Relaxed structures: amorphous C95Si5 at 2.355 g/cm³

A learned potential made each cell by melting and quenching, and DFT then relaxed it at 0 K.

A cell of the glass, at a fixed density (C95Si5), relaxed in r2SCAN+rVV10:
100
Lattice="9.6677 0 0 0 9.6677 0 0 0 9.6677" pbc="T T T"
C 1.624 5.313 0.01
C 6.538 3.301 0.073
C 8.349 7.883 0.105
C 5.46 7.088 0.544
C 1.093 7.908 0.615
C 0.705 3.248 0.779
C 2.261 9.035 0.838
C 6.324 5.935 0.983
C 7.135 0.72 1.08
C 5.56 3.462 1.126
C 1.067 4.577 1.084
C 4.62 0.393 1.172
C 4.305 7.426 1.279
C 3.703 8.768 1.328
C 5.435 4.857 1.404
C 8.412 7.244 1.38
C 5.977 0.49 1.808
C 3.897 1.525 1.847
C 4.395 2.828 1.795
C 8.185 1.155 1.935
C 7.447 6.361 1.921
C 0.159 7.441 1.907
Si 9.366 2.434 1.993
C 4.209 5.148 1.957
C 3.663 6.416 2.078
C 2.665 9.186 2.345
C 3.717 3.926 2.491
Si 0.783 5.749 2.537
C 3.001 0.955 2.773
C 2.472 6.527 3.011
C 0.509 8.216 3.133
C 6.179 0.792 3.284
C 7.78 1.085 3.327
C 2.02 8.151 3.292
C 9.419 2.795 3.769
C 3.161 4.049 3.754
Si 7.397 5.751 3.751
C 7.138 9.558 3.983
C 2.795 1.485 4.05
C 3.075 5.578 4.144
C 7.94 8.371 4.105
C 9.36 8.753 4.09
C 9.348 5.245 4.172
C 8.585 1.854 4.331
C 2.87 2.836 4.548
C 0.279 3.924 4.49
C 2.382 8.522 4.684
C 5.951 4.815 4.782
C 7.734 7.226 4.836
C 2.687 0.374 5.048
Si 5.906 1.81 5.034
C 3.888 6.308 5.025
C 3.531 7.686 5.224
C 0.112 9.636 5.202
C 7.183 0.387 5.441
C 0.036 6.029 5.416
C 6.441 3.631 5.45
C 1.432 9.443 5.483
C 8.592 1.042 5.643
C 1.151 4.024 5.572
C 5.116 5.708 5.609
C 3.923 0.201 5.778
C 2.239 3.089 5.842
C 8.828 7.034 5.808
C 4.384 8.582 5.823
C 1 5.317 6.164
C 4.626 1.139 6.609
C 6.751 9.219 6.595
C 6.789 3.728 6.817
C 5.473 8.429 6.754
C 5.557 5.927 6.962
C 8.93 7.849 6.993
C 8.311 1.565 7.106
C 2.503 2.591 7.126
C 5.622 0.216 7.324
C 1.561 5.642 7.394
C 3.503 1.663 7.541
C 7.471 2.597 7.531
C 6.431 4.928 7.531
C 5.477 7.233 7.622
C 7.824 8.748 7.564
C 0.276 7.754 7.936
C 1.331 6.869 8.099
C 8.31 0.476 8.222
C 1.766 3.253 8.248
C 1.798 4.665 8.391
C 5.8 0.454 8.711
C 3.389 0.881 8.781
C 7.333 8.013 8.832
C 7.028 2.344 8.911
C 5.998 7.569 8.938
C 9.585 0.248 8.95
C 7.122 0.882 9.239
C 0.964 1.08 9.167
C 1.076 2.568 9.23
Si 7.149 4.987 9.2
C 0.024 8.442 9.277
C 4.654 0.566 9.395
C 2.24 0.492 9.51
C 1.577 6.716 9.483

A cell of the glass, at a fixed density (C95Si5), relaxed in r2SCAN+rVV10:
100
Lattice="9.6677 0 0 0 9.6677 0 0 0 9.6677" pbc="T T T"
C 2.409 2.616 0.188
C 0.126 7.736 0.229
C 8.208 3.141 0.315
C 2.824 4.179 0.386
C 9.557 2.833 0.668
Si 5.911 4.366 0.69
C 4.844 1.277 0.949
C 7.721 4.234 1.107
Si 5.081 6.568 1.053
C 3.129 6.652 1.058
C 7.686 9.317 1.297
C 3.539 0.647 1.432
C 2.575 1.707 1.383
C 2.634 5.201 1.386
C 0.269 8.184 1.564
C 0.132 3.591 1.824
C 5.872 1.383 2.041
C 8.766 4.581 1.985
C 8.886 8.975 2.029
C 2.813 7.607 2.206
C 3.505 9.045 2.166
C 6.861 0.42 2.255
C 1.314 3.571 2.495
C 5.411 3.808 2.458
C 1.766 4.987 2.459
C 2.078 2.267 2.562
C 1.282 7.552 2.6
C 0.864 6.06 2.708
C 9.144 5.748 2.76
C 5.726 2.545 2.947
C 4.84 6.19 2.886
C 4.233 8.769 3.31
C 5.193 4.946 3.391
C 8.246 6.553 3.413
C 8.806 9.451 3.36
C 3.905 7.238 3.477
C 7.504 0.283 3.567
C 2.43 1.858 3.852
C 1.152 8.17 3.988
C 7.436 7.136 4.151
C 4.477 0.056 4.317
C 0.191 9.144 4.281
C 3.677 1.222 4.452
C 1.909 2.783 4.826
Si 6.204 2.817 4.797
C 5.481 4.612 4.805
C 6.892 0.423 4.884
C 3.31 7.162 4.872
C 2.099 7.87 4.998
C 9.092 2.724 5.092
C 0.677 3.401 5.11
C 7.89 3.503 5.173
C 6.508 6.977 5.16
C 0.3 0.293 5.442
C 9.037 1.4 5.392
C 5.57 9.468 5.389
C 3.969 2.067 5.552
C 7.892 4.808 5.641
C 6.575 5.529 5.563
C 2.95 2.967 5.727
C 5.637 7.95 5.808
C 7.795 0.851 5.869
C 0.636 4.556 5.959
C 4.17 7.494 6.144
C 2.085 8.647 6.219
C 9.099 5.286 6.307
C 5.19 2.096 6.373
C 1.19 0.038 6.48
Si 5.137 4.912 6.56
C 2.881 3.841 6.744
C 1.845 4.782 6.659
C 5.266 0.579 6.801
C 3.379 8.639 6.751
C 7.651 0.931 7.25
C 3.845 0.149 7.315
C 9.149 6.298 7.37
C 4.409 6.448 7.368
C 5.219 3.273 7.495
C 1.927 5.84 7.491
C 1.447 0.935 7.602
C 6.426 0.322 7.724
Si 6.161 7.414 7.79
C 2.872 1.042 7.915
C 3.712 3.525 7.944
C 0.812 6.523 7.902
C 8.123 7.07 8.032
C 8.487 1.676 8.155
C 0.37 1.688 8.309
C 3.163 6.049 8.324
C 6.444 9.023 8.706
C 3.414 2.193 8.755
C 5.943 2.898 8.869
C 3.419 4.63 8.898
C 7.566 2.5 8.951
C 1.178 7.143 9.145
C 8.526 7.879 9.182
C 2.531 6.905 9.416
C 4.818 1.985 9.459
C 0.867 2.386 9.461
C 7.554 8.832 9.655

A cell of the glass, at a fixed density (C95Si5), relaxed in r2SCAN+rVV10:
100
Lattice="9.6677 0 0 0 9.6677 0 0 0 9.6677" pbc="T T T"
C 5.471 3.279 0.045
C 6.659 4.092 0.095
C 0.438 6.553 0.105
Si 2.593 9.165 0.24
C 2.351 4.597 0.482
C 5.653 8.388 0.503
C 9.127 3.946 0.655
Si 7.911 0.243 0.932
C 7.655 3.755 1.033
C 4.116 1.456 1.113
C 5.205 2.367 1.141
C 4.234 6.26 1.142
C 9.616 9.159 1.117
C 3.549 5.126 1.254
C 1.671 3.976 1.677
C 0.351 3.796 1.825
C 5.915 7.727 1.77
C 5.249 6.559 2.082
C 2.684 9.463 2.068
C 7.347 2.958 2.183
C 3.775 0.713 2.274
C 6.088 2.299 2.276
C 0.362 8.856 2.394
C 3.723 4.446 2.495
C 7.693 9.126 2.535
C 6.859 8.082 2.729
C 2.534 3.835 2.79
C 1.717 8.959 2.908
C 9.588 3.407 3.11
C 8.341 2.717 3.196
C 5.501 5.812 3.289
C 5.795 1.495 3.425
C 8.875 8.933 3.394
C 4.534 0.818 3.5
C 4.616 4.77 3.51
C 7.264 7.235 3.852
C 8.185 1.596 4.041
C 2.152 3.659 4.133
C 9.186 0.532 4.198
C 0.758 3.565 4.229
C 8.544 7.648 4.195
C 6.424 6.172 4.312
C 6.866 1.174 4.353
C 1.673 8.985 4.434
C 4.278 0.036 4.658
C 0.773 0.48 4.709
C 4.416 4.276 4.83
C 9.507 7.092 5.033
C 1.042 7.755 5.094
C 3.146 3.788 5.176
C 2.965 9.269 5.3
C 6.671 0.257 5.415
C 0.171 3.536 5.536
C 5.353 9.416 5.491
C 1.334 1.353 5.609
C 6.351 5.582 5.662
C 5.338 4.579 5.923
C 2.591 0.993 6.12
C 0.346 2.292 6.126
C 1.856 7.231 6.123
C 3.078 7.963 6.117
C 9.154 4.543 6.193
C 9.469 6.045 6.188
C 5.361 8.238 6.295
C 7.524 9.025 6.311
C 4.242 7.425 6.528
C 6.653 7.908 6.554
C 3.161 3.456 6.652
C 1.246 6.163 6.749
C 3.357 1.885 6.918
C 6.994 6.507 6.886
C 9.222 1.874 7.15
C 4.482 4.149 7.225
C 8.638 9.036 7.21
C 8.48 6.49 7.349
C 8.717 4.188 7.469
C 9.334 0.54 7.69
C 2.308 4.073 7.726
Si 4.424 6.029 7.742
C 1.702 5.287 7.839
C 8.928 7.807 7.928
C 8.865 2.921 8.024
C 6.23 5.939 8.052
C 4.187 1.725 8.175
Si 6.121 1.101 8.331
C 8.463 5.318 8.353
C 4.419 3.26 8.606
C 0.462 0.549 8.794
C 7.012 5.147 8.806
C 0.152 7.742 8.99
C 2.804 3.553 9.066
C 0.883 1.877 9.317
C 9.394 2.812 9.333
C 1.365 5.493 9.294
C 3.329 1.203 9.449
C 2.214 2.191 9.401
C 9.459 5.31 9.508
Si 4.107 7.499 9.498
C 0.755 9.001 9.538
C 6.395 9.411 9.612
